Relaxed point defects in TaWMo (P4/nmm)

Each is one defect in a periodic cell, named by the atoms that it adds and removes. Nearby atoms may have rearranged, and its site needn't be the most stable one. Unless it was free, the lattice is the bulk crystal's, which may come from another functional.

Cu in place of one Ta atom (CuMo18Ta17W18), relaxed in r2SCAN:
54
Lattice="9.5791 0 0 0 9.5791 0 0 0 9.6519" pbc="T T T"
Mo 0.803 0.801 0.736
Mo 3.991 0.801 0.758
Mo 7.194 0.801 0.758
Mo 0.803 3.989 0.758
Mo 3.995 3.993 0.764
Mo 7.19 3.993 0.764
Mo 0.803 7.192 0.758
Mo 3.995 7.188 0.764
Mo 7.19 7.188 0.764
Ta 2.398 2.396 2.405
Ta 5.592 2.4 2.406
Ta 8.787 2.396 2.405
Ta 2.402 5.59 2.406
Ta 5.592 5.59 2.408
Ta 8.783 5.59 2.406
Ta 2.398 8.785 2.405
Ta 5.592 8.78 2.406
Ta 8.787 8.785 2.404
W 0.803 0.801 4.077
W 3.991 0.801 4.067
W 7.194 0.801 4.066
W 0.803 3.989 4.067
W 3.995 3.993 4.061
W 7.189 3.993 4.061
W 0.803 7.192 4.066
W 3.995 7.187 4.061
W 7.189 7.187 4.061
W 2.387 2.385 5.599
W 5.592 2.394 5.599
W 8.798 2.385 5.599
W 2.396 5.59 5.599
W 5.592 5.59 5.594
W 8.789 5.59 5.599
W 2.387 8.796 5.599
W 5.592 8.787 5.599
W 8.798 8.796 5.599
Cu 0.803 0.801 7.225
Ta 3.982 0.801 7.252
Ta 7.203 0.801 7.252
Ta 0.803 3.98 7.252
Ta 3.986 3.984 7.252
Ta 7.199 3.984 7.252
Ta 0.803 7.201 7.252
Ta 3.986 7.197 7.252
Ta 7.199 7.197 7.252
Mo 2.387 2.385 8.888
Mo 5.592 2.393 8.889
Mo 8.798 2.385 8.888
Mo 2.395 5.59 8.889
Mo 5.592 5.59 8.9
Mo 8.79 5.59 8.889
Mo 2.387 8.796 8.888
Mo 5.592 8.788 8.889
Mo 8.798 8.796 8.888

Cu in place of one W atom (CuMo18Ta18W17), relaxed in r2SCAN:
54
Lattice="9.5791 0 0 0 9.5791 0 0 0 9.6519" pbc="T T T"
Mo 0.803 0.801 0.731
Mo 3.987 0.801 0.771
Mo 7.198 0.801 0.771
Mo 0.803 3.985 0.771
Mo 3.995 3.993 0.768
Mo 7.19 3.993 0.768
Mo 0.803 7.196 0.771
Mo 3.995 7.187 0.768
Mo 7.19 7.188 0.768
Ta 2.385 2.383 2.413
Ta 5.592 2.399 2.405
Ta 8.8 2.383 2.413
Ta 2.401 5.59 2.405
Ta 5.592 5.59 2.406
Ta 8.784 5.59 2.405
Ta 2.385 8.798 2.413
Ta 5.593 8.782 2.405
Ta 8.8 8.798 2.413
Cu 0.803 0.801 4.085
W 3.985 0.801 4.062
W 7.199 0.801 4.062
W 0.803 3.983 4.062
W 3.991 3.989 4.059
W 7.194 3.989 4.059
W 0.803 7.197 4.062
W 3.991 7.192 4.059
W 7.194 7.192 4.059
W 2.402 2.4 5.587
W 5.592 2.398 5.596
W 8.783 2.4 5.587
W 2.4 5.59 5.596
W 5.592 5.59 5.594
W 8.785 5.59 5.596
W 2.402 8.781 5.587
W 5.592 8.783 5.596
W 8.783 8.781 5.587
Ta 0.803 0.801 7.209
Ta 3.992 0.801 7.245
Ta 7.193 0.801 7.245
Ta 0.803 3.99 7.245
Ta 0.803 7.191 7.245
Ta 3.999 3.997 7.258
Ta 7.186 3.997 7.258
Ta 3.999 7.184 7.258
Ta 7.186 7.183 7.258
Mo 2.4 2.398 8.885
Mo 5.592 2.396 8.894
Mo 8.785 2.398 8.885
Mo 2.398 5.59 8.894
Mo 5.592 5.59 8.895
Mo 8.787 5.59 8.894
Mo 2.4 8.783 8.885
Mo 5.592 8.785 8.894
Mo 8.785 8.783 8.885

Cu in place of one Mo atom (CuMo17Ta18W18), relaxed in r2SCAN:
54
Lattice="9.5791 0 0 0 9.5791 0 0 0 9.6519" pbc="T T T"
Cu 0.798 0.798 0.747
Mo 3.984 0.798 0.755
Mo 7.192 0.798 0.755
Mo 0.798 3.984 0.755
Mo 3.987 3.987 0.765
Mo 7.188 3.987 0.765
Mo 0.798 7.192 0.755
Mo 3.987 7.188 0.765
Mo 7.188 7.188 0.765
Ta 2.383 2.383 2.398
Ta 5.588 2.397 2.403
Ta 8.793 2.383 2.398
Ta 2.397 5.588 2.403
Ta 5.588 5.588 2.407
Ta 8.779 5.588 2.403
Ta 2.383 8.793 2.398
Ta 5.588 8.779 2.403
Ta 8.793 8.793 2.398
W 0.798 0.798 4.081
W 3.983 0.798 4.052
W 7.193 0.798 4.052
W 0.798 3.983 4.052
W 3.991 3.991 4.056
W 7.184 3.991 4.056
W 0.798 7.193 4.052
W 3.991 7.184 4.056
W 7.184 7.184 4.056
W 2.394 2.394 5.6
W 5.588 2.393 5.592
W 8.782 2.394 5.6
W 2.393 5.588 5.592
W 5.588 5.588 5.592
W 8.782 5.588 5.592
W 2.394 8.782 5.6
W 5.588 8.782 5.592
W 8.782 8.782 5.6
Ta 3.994 3.994 7.243
Ta 7.182 3.994 7.243
Ta 3.994 7.182 7.243
Ta 7.182 7.182 7.243
Ta 0.798 0.798 7.3
Ta 3.987 0.798 7.252
Ta 7.189 0.798 7.252
Ta 0.798 3.987 7.252
Ta 0.798 7.189 7.252
Mo 2.404 2.404 8.892
Mo 5.588 2.397 8.889
Mo 8.772 2.404 8.892
Mo 2.397 5.588 8.889
Mo 5.588 5.588 8.893
Mo 8.779 5.588 8.889
Mo 2.404 8.772 8.892
Mo 5.588 8.779 8.889
Mo 8.772 8.772 8.892
